Relaxed structures from a DFT study of Se on Ge's site at the coherent twin boundary on (111) in Ge (Fd-3m)

They can include metastable forms, forms that only their symmetry keeps from distorting, and reference structures, such as a clean host or a free molecule. Many lattices were held, and may come from another functional. Learned potentials proposed many of the starting structures, and made any amorphous part.

A periodic cell with the fault and a point defect at one site (239 Ge and 1 Se atoms), relaxed in r2SCAN:
240
Lattice="12.0491 -6.9566 0 0 13.9131 0 0 0 32.8123" pbc="T T T"
Ge 10.032 -3.476 2.445
Ge 4.016 -0.158 2.386
Ge 8.037 -0.004 2.442
Ge 12.042 0.007 2.442
Ge 10.049 3.479 2.444
Ge 1.873 3.556 2.387
Ge 6.162 3.559 2.385
Ge 4.015 6.962 2.442
Ge 8.038 6.963 2.444
Ge 12.042 6.952 2.44
Ge 2.005 10.426 2.445
Ge 6.027 10.424 2.442
Ge 12.023 -4.647 3.273
Ge 6.044 -1.181 3.273
Ge 10.046 -1.162 3.266
Se 4.018 2.322 3.261
Ge 8.058 2.311 3.274
Ge 12.047 2.317 3.268
Ge 2 5.824 3.273
Ge 6.03 5.824 3.274
Ge 10.034 5.793 3.268
Ge 4.017 9.281 3.266
Ge 8.031 9.275 3.268
Ge 1.987 12.735 3.273
Ge 12.045 -4.632 5.73
Ge 6.018 -1.167 5.73
Ge 10.036 -1.158 5.724
Ge 8.034 2.324 5.73
Ge 12.047 2.318 5.724
Ge 1.998 5.796 5.73
Ge 6.03 5.796 5.73
Ge 10.042 5.798 5.725
Ge 4.016 9.271 5.724
Ge 8.031 9.274 5.724
Ge 2.011 12.747 5.73
Ge 4.016 2.32 5.873
Ge 10.039 -5.797 6.55
Ge 8.032 -2.32 6.549
Ge 2.006 8.117 6.549
Ge -0.001 11.593 6.55
Ge 12.042 -2.316 6.556
Ge 1.988 1.148 6.569
Ge 6.045 1.146 6.569
Ge 10.041 1.16 6.551
Ge 8.037 4.64 6.557
Ge 4.015 4.663 6.569
Ge 6.025 8.116 6.551
Ge 4.015 11.587 6.556
Ge 10.041 -5.796 9.029
Ge 4.016 -2.32 9.036
Ge 8.032 -2.319 9.028
Ge 1.999 1.154 9.044
Ge 6.035 1.154 9.044
Ge 10.041 1.16 9.03
Ge -0.001 4.638 9.036
Ge 4.017 4.65 9.045
Ge 8.032 4.637 9.037
Ge 2.007 8.116 9.028
Ge 6.026 8.116 9.03
Ge 0.001 11.594 9.029
Ge 8.032 -4.638 9.849
Ge 4.016 2.319 9.843
Ge 10.041 5.797 9.85
Ge 0 9.275 9.849
Ge 12.043 -4.636 9.859
Ge 6.025 -1.166 9.859
Ge 10.038 -1.159 9.851
Ge 8.038 2.32 9.86
Ge 2.003 5.8 9.859
Ge 6.029 5.801 9.86
Ge 4.015 9.273 9.851
Ge 2.007 12.747 9.859
Ge 8.033 -4.638 12.305
Ge 12.047 -4.635 12.312
Ge 6.023 -1.163 12.311
Ge 10.039 -1.159 12.306
Ge 4.016 2.319 12.301
Ge 8.035 2.32 12.312
Ge 2.005 5.797 12.311
Ge 6.027 5.798 12.312
Ge 10.041 5.797 12.305
Ge 0 9.276 12.304
Ge 4.016 9.274 12.306
Ge 2.009 12.751 12.311
Ge 10.037 -3.478 13.125
Ge -0.001 0 13.123
Ge 4.015 0.001 13.123
Ge 8.031 -0.001 13.124
Ge 12.045 0.001 13.125
Ge 2.009 3.477 13.123
Ge 6.022 3.477 13.123
Ge 10.042 3.479 13.125
Ge 4.015 6.955 13.124
Ge 8.034 6.957 13.125
Ge 2.007 10.432 13.125
Ge 6.024 10.431 13.125
Ge 10.038 -3.478 15.581
Ge 4.015 0 15.58
Ge 8.031 -0.001 15.581
Ge 12.046 0.001 15.581
Ge 2.008 3.477 15.58
Ge 6.023 3.477 15.58
Ge 10.042 3.478 15.581
Ge 4.015 6.956 15.581
Ge 8.033 6.957 15.581
Ge 2.007 10.432 15.581
Ge 6.024 10.432 15.581
Ge -0.001 13.912 15.581
Ge 10.04 -5.798 16.399
Ge 8.03 -2.32 16.399
Ge 12.047 -2.32 16.395
Ge 2.006 1.158 16.397
Ge 6.023 1.158 16.398
Ge 10.038 1.159 16.399
Ge 4.014 4.636 16.398
Ge 8.031 4.637 16.395
Ge 2.006 8.114 16.399
Ge 6.023 8.114 16.399
Ge -0.001 11.593 16.399
Ge 4.014 11.593 16.395
Ge 8.03 -2.32 18.856
Ge 12.047 -2.32 18.852
Ge 2.006 1.158 18.855
Ge 6.022 1.158 18.855
Ge 10.038 1.158 18.855
Ge 4.014 4.636 18.855
Ge 8.031 4.637 18.852
Ge 12.047 4.637 18.856
Ge 2.006 8.114 18.855
Ge 6.022 8.114 18.856
Ge 10.039 8.115 18.856
Ge 4.014 11.592 18.852
Ge 12.047 -4.638 19.67
Ge 6.02 -1.161 19.67
Ge 10.038 -1.161 19.67
Ge 4.013 2.317 19.671
Ge 8.029 2.318 19.67
Ge 12.046 2.317 19.671
Ge 2.004 5.794 19.67
Ge 6.023 5.794 19.67
Ge 10.038 5.795 19.671
Ge 4.013 9.274 19.67
Ge 8.03 9.273 19.671
Ge 2.007 12.752 19.67
Ge 6.021 -1.161 22.124
Ge 10.039 -1.161 22.124
Ge -0.001 2.319 22.123
Ge 4.015 2.318 22.126
Ge 8.031 2.319 22.123
Ge 12.047 2.318 22.125
Ge 2.006 5.795 22.123
Ge 6.024 5.795 22.123
Ge 10.039 5.796 22.125
Ge 4.015 9.275 22.124
Ge 8.031 9.274 22.125
Ge 2.008 12.752 22.123
Ge 10.039 -3.481 22.945
Ge 4.014 -0.002 22.947
Ge 8.029 -0.001 22.939
Ge 12.047 -0.002 22.945
Ge 2.006 3.476 22.947
Ge 6.022 3.476 22.946
Ge 10.038 3.476 22.945
Ge 4.014 6.953 22.939
Ge 8.03 6.955 22.945
Ge 2.005 10.433 22.945
Ge 6.022 10.433 22.945
Ge -0.001 13.912 22.94
Ge 10.039 -3.48 25.423
Ge 0.001 0 25.416
Ge 4.014 -0.002 25.425
Ge 8.029 0 25.415
Ge 12.047 -0.002 25.422
Ge 2.006 3.477 25.425
Ge 6.023 3.477 25.424
Ge 10.039 3.477 25.422
Ge 4.015 6.952 25.415
Ge 8.031 6.955 25.422
Ge 2.006 10.434 25.422
Ge 6.022 10.433 25.423
Ge 12.048 -4.64 26.242
Ge 6.025 -1.16 26.242
Ge 10.036 -1.158 26.237
Ge 4.016 2.318 26.245
Ge 8.032 2.317 26.242
Ge 12.048 2.318 26.243
Ge 2.008 5.797 26.242
Ge 6.023 5.797 26.242
Ge 10.044 5.799 26.236
Ge 4.015 9.27 26.236
Ge 8.031 9.274 26.243
Ge 2.006 12.753 26.242
Ge 12.045 -4.639 28.697
Ge 6.023 -1.163 28.696
Ge 10.033 -1.158 28.689
Ge 4.014 2.317 28.702
Ge 8.032 2.318 28.697
Ge 12.046 2.317 28.698
Ge 2.005 5.797 28.696
Ge 6.023 5.796 28.696
Ge 10.044 5.799 28.689
Ge 4.014 9.268 28.689
Ge 8.03 9.274 28.699
Ge 2.005 12.75 28.697
Ge 8.032 -2.32 29.516
Ge 12.041 -2.316 29.502
Ge 2.005 1.157 29.515
Ge 6.024 1.157 29.514
Ge 10.039 1.157 29.515
Ge 4.014 4.638 29.514
Ge 8.038 4.64 29.503
Ge 12.047 4.636 29.515
Ge 2.007 8.115 29.515
Ge 6.022 8.115 29.515
Ge 10.039 8.114 29.516
Ge 4.015 11.585 29.502
Ge 8.032 -2.324 31.976
Ge 12.038 -2.314 31.961
Ge 1.997 1.153 31.975
Ge 6.03 1.153 31.975
Ge 10.041 1.159 31.975
Ge 4.013 4.646 31.975
Ge 8.039 4.641 31.961
Ge 12.046 4.633 31.975
Ge 2.004 8.118 31.975
Ge 6.024 8.116 31.975
Ge 10.035 8.115 31.975
Ge 4.015 11.582 31.96
Ge 6.023 -3.478 32.797
Ge 10.043 -3.479 32.798
Ge 4.014 -0.011 32.766
Ge 8.037 -0.005 32.796
Ge 1.998 3.482 32.766
Ge 6.031 3.482 32.765
Ge 10.037 3.477 32.798
Ge 0 6.954 32.797
Ge 4.014 6.963 32.796
Ge 8.029 6.954 32.798
Ge 12.04 6.951 32.795
Ge 2.008 10.437 32.798

A periodic cell with the fault and a point defect at one site (239 Ge and 1 Se atoms), relaxed in r2SCAN:
240
Lattice="12.0491 -6.9566 0 0 13.9131 0 0 0 32.8123" pbc="T T T"
Ge 10.022 -3.461 2.443
Ge 4.044 0.007 2.443
Ge 8.036 -0.003 2.445
Ge 10.037 3.449 2.443
Ge 2.031 3.492 2.443
Ge 6.033 3.478 2.449
Ge 4.02 6.954 2.445
Ge 8.009 6.962 2.442
Se 12.047 6.953 2.45
Ge 2.018 10.404 2.444
Ge 6.02 10.433 2.45
Ge 0.001 6.947 2.45
Ge 6.035 -1.165 3.27
Ge 10.039 -1.152 3.272
Ge 4.025 2.32 3.275
Ge 8.03 2.308 3.27
Ge 0 2.471 3.328
Ge 9.909 5.717 3.327
Ge 2.013 5.802 3.27
Ge 6.018 5.793 3.27
Ge 0.003 9.266 3.274
Ge 4.025 9.263 3.271
Ge 8.029 9.276 3.274
Ge 2.144 12.672 3.327
Ge 8.028 -4.635 5.73
Ge 6.023 -1.161 5.726
Ge 10.044 -1.163 5.726
Ge 4.025 2.321 5.73
Ge 8.036 2.319 5.725
Ge 2.009 5.792 5.725
Ge 6.029 5.796 5.725
Ge 0.002 9.265 5.73
Ge 4.017 9.275 5.726
Ge 2.02 -1.167 5.756
Ge 0.002 2.327 5.758
Ge 10.036 5.791 5.757
Ge 10.036 -5.794 6.553
Ge 4.029 -2.327 6.567
Ge 8.034 -2.315 6.552
Ge 2.019 1.162 6.552
Ge 6.031 1.157 6.552
Ge 10.04 1.156 6.553
Ge 0.002 4.648 6.567
Ge 4.02 4.64 6.552
Ge 8.027 4.632 6.565
Ge 2.015 8.111 6.552
Ge 6.024 8.113 6.553
Ge 0.004 11.583 6.552
Ge 10.043 -5.796 9.033
Ge 4.028 -2.324 9.046
Ge 8.035 -2.317 9.033
Ge 2.01 1.159 9.033
Ge 6.027 1.159 9.032
Ge 10.041 1.159 9.033
Ge 0.002 4.648 9.046
Ge 4.018 4.64 9.033
Ge 8.026 4.634 9.044
Ge 2.012 8.116 9.033
Ge 6.026 8.115 9.033
Ge 0.003 11.594 9.033
Ge 8.033 -4.637 9.852
Ge 2.013 -1.162 9.852
Ge 6.03 -1.157 9.861
Ge 10.039 -1.157 9.861
Ge 0.001 2.322 9.853
Ge 4.018 2.319 9.852
Ge 8.032 2.315 9.86
Ge 2.012 5.8 9.861
Ge 6.021 5.798 9.861
Ge 10.039 5.795 9.851
Ge 0.001 9.273 9.852
Ge 4.018 9.271 9.861
Ge 8.034 -4.637 12.308
Ge 2.009 -1.158 12.307
Ge 6.028 -1.156 12.314
Ge 10.038 -1.157 12.314
Ge 0.001 2.32 12.308
Ge 4.017 2.32 12.307
Ge 8.034 2.317 12.313
Ge 2.012 5.8 12.314
Ge 6.023 5.8 12.314
Ge 10.042 5.798 12.306
Ge 0.001 9.276 12.307
Ge 4.016 9.273 12.313
Ge 6.024 -3.478 13.124
Ge 10.041 -3.478 13.126
Ge 0 0.001 13.124
Ge 4.016 0.001 13.125
Ge 8.033 0.001 13.136
Ge 2.008 3.479 13.126
Ge 6.025 3.479 13.124
Ge 10.041 3.479 13.125
Ge 0 6.957 13.125
Ge 4.017 6.957 13.136
Ge 8.033 6.957 13.125
Ge 2.008 10.436 13.125
Ge 6.024 -3.477 15.581
Ge 10.04 -3.478 15.583
Ge 0 0.001 15.582
Ge 4.015 0.001 15.582
Ge 8.032 0.001 15.59
Ge 2.008 3.479 15.583
Ge 6.024 3.479 15.582
Ge 10.041 3.479 15.582
Ge -0.001 6.958 15.582
Ge 4.016 6.958 15.59
Ge 8.033 6.958 15.582
Ge 2.007 10.436 15.582
Ge 10.04 -5.797 16.4
Ge 4.015 -2.318 16.398
Ge 8.031 -2.32 16.4
Ge 12.048 -2.319 16.399
Ge 2.007 1.16 16.4
Ge 6.022 1.161 16.401
Ge 10.041 1.161 16.401
Ge 4.015 4.637 16.401
Ge 8.032 4.638 16.398
Ge 12.048 4.639 16.4
Ge 2.005 8.117 16.401
Ge 6.025 8.118 16.401
Ge 10.04 -5.797 18.857
Ge 4.015 -2.319 18.856
Ge 8.031 -2.32 18.856
Ge 12.048 -2.319 18.857
Ge 2.007 1.159 18.857
Ge 6.022 1.16 18.857
Ge 10.041 1.159 18.857
Ge 4.015 4.636 18.857
Ge 8.032 4.637 18.856
Ge 12.048 4.637 18.857
Ge 2.005 8.116 18.856
Ge 6.024 8.117 18.857
Ge 12.047 -4.638 19.673
Ge 6.022 -1.16 19.671
Ge 10.038 -1.161 19.671
Ge 4.013 2.318 19.675
Ge 8.031 2.317 19.671
Ge 12.047 2.318 19.676
Ge 2.007 5.796 19.671
Ge 6.022 5.797 19.671
Ge 10.039 5.796 19.673
Ge 4.014 9.274 19.671
Ge 8.031 9.275 19.675
Ge 2.006 12.753 19.673
Ge 8.032 -4.638 22.129
Ge 6.024 -1.16 22.125
Ge 10.039 -1.161 22.125
Ge 0 2.318 22.128
Ge 4.016 2.317 22.129
Ge 8.033 2.317 22.124
Ge 2.009 5.796 22.125
Ge 6.025 5.796 22.124
Ge 10.04 5.796 22.128
Ge 0 9.273 22.13
Ge 4.015 9.274 22.124
Ge 2.007 12.752 22.127
Ge 10.04 -3.479 22.948
Ge 4.015 -0.003 22.948
Ge 8.031 -0.002 22.946
Ge 12.047 -0.006 22.944
Ge 2.006 3.477 22.949
Ge 6.025 3.477 22.943
Ge 10.039 3.476 22.948
Ge 4.016 6.955 22.946
Ge 8.031 6.954 22.948
Ge 12.048 6.955 22.948
Ge 2.008 10.433 22.948
Ge 6.02 10.434 22.943
Ge 10.04 -3.481 25.425
Ge 4.016 -0.003 25.426
Ge 8.032 -0.003 25.424
Ge 2.008 3.476 25.426
Ge 6.028 3.477 25.418
Ge 10.041 3.474 25.425
Ge 0 6.948 25.42
Ge 4.017 6.953 25.424
Ge 8.032 6.954 25.425
Ge 2.007 10.431 25.425
Ge 6.019 10.434 25.419
Ge 0 13.911 25.427
Ge 6.025 -1.162 26.246
Ge 10.041 -1.162 26.246
Ge 0 2.317 26.248
Ge 4.022 2.319 26.238
Ge 8.033 2.316 26.245
Ge 2.01 5.794 26.246
Ge 6.026 5.794 26.246
Ge 10.041 5.794 26.247
Ge 0.001 9.266 26.238
Ge 4.016 9.273 26.245
Ge 8.028 9.276 26.237
Ge 2.009 12.75 26.248
Ge 6.026 -1.163 28.701
Ge 10.04 -1.164 28.701
Ge 0 2.314 28.704
Ge 4.024 2.319 28.69
Ge 8.032 2.314 28.701
Ge 2.009 5.793 28.702
Ge 6.024 5.793 28.701
Ge 10.041 5.793 28.703
Ge 0.001 9.26 28.689
Ge 4.016 9.27 28.701
Ge 8.024 9.277 28.688
Ge 2.008 12.749 28.704
Ge 8.033 -2.323 29.518
Ge 2.017 1.159 29.507
Ge 6.025 1.156 29.518
Ge 10.041 1.155 29.517
Ge 0.001 4.635 29.518
Ge 4.018 4.633 29.518
Ge 8.033 4.633 29.517
Ge 2.009 8.111 29.518
Ge 6.024 8.113 29.517
Ge 10.032 8.117 29.505
Ge 0 11.579 29.505
Ge 4.018 11.589 29.517
Ge 8.032 -2.322 31.977
Ge 2.028 1.166 31.961
Ge 6.028 1.155 31.977
Ge 10.041 1.153 31.976
Ge 0.002 4.641 31.976
Ge 4.019 4.634 31.977
Ge 8.028 4.63 31.975
Ge 2.01 8.109 31.977
Ge 6.023 8.111 31.976
Ge 10.019 8.125 31.959
Ge 0.002 11.563 31.959
Ge 4.024 11.587 31.976
Ge 12.047 6.95 32.635
Ge 10.046 -3.475 32.796
Ge 4.022 -0.009 32.796
Ge 8.035 -0.004 32.799
Ge 2.007 3.48 32.796
Ge 6.023 3.472 32.802
Ge 10.036 3.473 32.795
Ge 8.03 6.948 32.795
Ge 0.001 6.957 32.803
Ge 4.018 6.952 32.799
Ge 2.018 10.43 32.796
Ge 6.03 10.428 32.803

A periodic cell with the fault and a point defect at one site (239 Ge and 1 Se atoms), relaxed in r2SCAN:
240
Lattice="12.0491 -6.9566 0 0 13.9131 0 0 0 32.8123" pbc="T T T"
Ge 4.045 -0.01 -0.002
Ge 2.015 3.506 -0.003
Ge 6.024 -3.476 2.448
Ge 6.029 3.479 2.449
Ge 0.003 6.953 2.448
Ge 10.035 -3.477 2.456
Ge 4.024 0.005 2.456
Ge 8.035 0 2.453
Ge 2.018 3.48 2.456
Ge 10.045 3.472 2.455
Ge 4.019 6.955 2.453
Ge 8.031 6.961 2.455
Ge 2.007 10.426 2.456
Ge 0.005 0.002 2.615
Ge 8.029 -4.635 3.276
Ge 2.034 -1.173 3.289
Ge 6.03 -1.16 3.275
Ge 10.043 -1.157 3.274
Ge 0.003 2.346 3.29
Ge 4.024 2.322 3.276
Ge 8.034 2.318 3.274
Ge 2.012 5.8 3.275
Ge 6.026 5.796 3.274
Ge 10.024 5.786 3.288
Ge 0.002 9.268 3.276
Ge 4.021 9.274 3.273
Ge 8.034 -4.638 5.732
Ge 2.02 -1.166 5.741
Ge 6.027 -1.162 5.731
Ge 10.043 -1.159 5.73
Ge 0.002 2.329 5.742
Ge 4.019 2.318 5.732
Ge 8.033 2.318 5.73
Ge 2.009 5.798 5.731
Ge 6.026 5.795 5.731
Ge 10.035 5.792 5.74
Ge 0.002 9.273 5.732
Ge 4.019 9.274 5.73
Ge 10.045 -5.798 6.547
Ge 2.009 1.158 6.548
Ge 4.019 4.638 6.55
Ge 0.003 11.595 6.547
Ge 4.029 -2.327 6.564
Ge 8.036 -2.318 6.55
Ge 6.028 1.158 6.55
Ge 10.042 1.158 6.55
Ge 0.001 4.65 6.564
Ge 8.026 4.632 6.563
Ge 2.012 8.115 6.55
Ge 6.026 8.114 6.55
Ge 10.045 -5.798 9.026
Ge 4.026 -2.323 9.038
Ge 8.036 -2.319 9.028
Ge 2.011 1.159 9.026
Ge 6.028 1.159 9.028
Ge 10.044 1.158 9.028
Ge 0.003 4.645 9.039
Ge 4.02 4.638 9.028
Ge 8.031 4.634 9.038
Ge 2.012 8.116 9.028
Ge 6.027 8.115 9.028
Ge 0.003 11.594 9.026
Ge 8.035 -4.639 9.847
Ge 2.012 -1.161 9.847
Ge 0.002 2.32 9.847
Ge 4.019 2.318 9.847
Ge 10.042 5.796 9.847
Ge 0.003 9.274 9.847
Ge 6.03 -1.159 9.853
Ge 10.041 -1.159 9.854
Ge 8.035 2.315 9.853
Ge 2.013 5.798 9.853
Ge 6.025 5.797 9.853
Ge 4.019 9.272 9.854
Ge 8.037 -4.638 12.302
Ge 2.012 -1.16 12.302
Ge 6.03 -1.159 12.306
Ge 10.043 -1.159 12.307
Ge 0.004 2.318 12.302
Ge 4.02 2.318 12.302
Ge 8.037 2.317 12.306
Ge 2.014 5.798 12.306
Ge 6.027 5.798 12.306
Ge 10.045 5.797 12.302
Ge 0.004 9.275 12.302
Ge 4.02 9.273 12.306
Ge 6.028 -3.479 13.119
Ge 10.044 -3.48 13.119
Ge 0.003 -0.001 13.119
Ge 4.019 -0.001 13.119
Ge 8.036 -0.001 13.126
Ge 2.011 3.477 13.119
Ge 6.028 3.477 13.119
Ge 10.044 3.478 13.119
Ge 0.003 6.956 13.119
Ge 4.02 6.956 13.125
Ge 8.036 6.956 13.119
Ge 2.011 10.434 13.119
Ge 6.027 -3.479 15.576
Ge 10.043 -3.48 15.576
Ge 0.002 -0.001 15.577
Ge 4.019 -0.001 15.577
Ge 8.035 -0.001 15.581
Ge 2.011 3.477 15.576
Ge 6.027 3.477 15.576
Ge 10.044 3.478 15.577
Ge 0.003 6.956 15.576
Ge 4.019 6.956 15.581
Ge 8.036 6.956 15.576
Ge 2.01 10.434 15.577
Ge 10.043 -5.798 16.394
Ge 4.018 -2.32 16.393
Ge 8.034 -2.321 16.394
Ge 2.01 1.158 16.394
Ge 6.025 1.159 16.395
Ge 10.044 1.159 16.394
Ge 0.002 4.636 16.393
Ge 4.018 4.635 16.394
Ge 8.035 4.637 16.394
Ge 2.009 8.115 16.394
Ge 6.027 8.115 16.394
Ge 0.002 11.593 16.394
Ge 8.034 -2.322 18.85
Ge 10.042 -5.798 18.851
Ge 4.017 -2.32 18.851
Ge 2.01 1.158 18.851
Ge 6.025 1.159 18.851
Ge 10.044 1.158 18.85
Ge 0.002 4.636 18.851
Ge 4.019 4.635 18.85
Ge 8.035 4.637 18.851
Ge 2.008 8.115 18.85
Ge 6.027 8.116 18.85
Ge 0.001 11.592 18.851
Ge 2.008 -1.161 19.668
Ge 6.026 -1.161 19.665
Ge 10.041 -1.162 19.664
Ge 0.001 2.316 19.667
Ge 4.017 2.317 19.669
Ge 8.034 2.316 19.665
Ge 2.01 5.795 19.665
Ge 6.025 5.796 19.665
Ge 10.042 5.796 19.668
Ge 0.001 9.274 19.669
Ge 4.016 9.273 19.664
Ge 8.033 9.274 19.669
Ge 8.033 -4.639 22.124
Ge 2.009 -1.16 22.122
Ge 6.026 -1.159 22.119
Ge 10.041 -1.161 22.118
Ge 0.001 2.318 22.122
Ge 4.018 2.318 22.123
Ge 8.035 2.317 22.119
Ge 2.011 5.795 22.119
Ge 6.026 5.797 22.119
Ge 10.042 5.796 22.122
Ge 0.001 9.274 22.124
Ge 4.016 9.274 22.118
Ge 10.042 -3.479 22.942
Ge 4.017 -0.003 22.943
Ge 8.033 -0.002 22.941
Ge 2.008 3.477 22.943
Ge 6.028 3.478 22.937
Ge 10.04 3.477 22.943
Ge 0 6.95 22.936
Ge 4.017 6.955 22.941
Ge 8.032 6.954 22.943
Ge 2.01 10.433 22.942
Ge 6.021 10.435 22.936
Ge 0 13.912 22.944
Ge 6.02 -3.477 25.412
Ge 10.041 -3.478 25.419
Ge 0 -0.001 25.424
Ge 4.019 -0.001 25.42
Ge 8.034 -0.001 25.419
Ge 2.01 3.478 25.42
Ge 6.03 3.48 25.413
Ge 10.041 3.475 25.42
Ge 0.001 6.949 25.412
Ge 4.017 6.956 25.419
Ge 8.031 6.956 25.42
Ge 2.01 10.432 25.419
Ge 8.028 -4.635 26.231
Ge 2.011 -1.161 26.24
Ge 6.026 -1.161 26.241
Ge 10.043 -1.159 26.241
Ge 0.001 2.32 26.24
Ge 4.024 2.321 26.232
Ge 8.034 2.318 26.241
Ge 2.009 5.797 26.241
Ge 6.026 5.796 26.241
Ge 10.04 5.795 26.241
Ge 0.002 9.267 26.231
Ge 4.018 9.275 26.241
Ge 8.024 -4.634 28.687
Ge 6.027 -1.16 28.698
Ge 10.039 -1.158 28.698
Ge -0.001 2.326 28.698
Ge 4.024 2.322 28.688
Ge 8.031 2.314 28.698
Ge 2.01 5.798 28.698
Ge 6.021 5.796 28.698
Ge 10.033 5.791 28.699
Ge 0 9.263 28.686
Ge 4.018 9.27 28.698
Ge 2.016 12.747 28.698
Ge 10.033 -5.794 29.49
Ge 4.023 -2.324 29.518
Ge 8.035 -2.321 29.52
Ge 2.015 1.161 29.49
Ge 6.023 1.157 29.521
Ge 10.042 1.161 29.521
Ge 0 4.644 29.517
Ge 4.015 4.635 29.521
Ge 8.026 4.633 29.517
Ge 2.009 8.117 29.52
Ge 6.028 8.114 29.521
Ge 0.001 11.583 29.49
Ge 9.908 -5.718 31.924
Ge 2.147 1.238 31.924
Ge 0.004 11.436 31.923
Ge 4.023 -2.323 31.976
Ge 8.028 -2.311 31.978
Ge 6.035 1.159 31.979
Ge 10.04 1.151 31.98
Ge 0.001 4.644 31.975
Ge 4.023 4.644 31.979
Ge 8.028 4.633 31.975
Ge 2.015 8.105 31.978
Ge 6.018 8.117 31.98
Ge 6.033 -3.481 32.801
Ge 10.035 -3.449 32.809
Se 0.006 0.002 32.802
Ge 8.033 -0.002 32.807
Ge 6.02 3.474 32.802
Ge 10.021 3.46 32.809
Ge 8.009 6.946 32.809
Ge 0.003 6.963 32.801
Ge 4.017 6.955 32.807
Ge 2.032 10.413 32.809
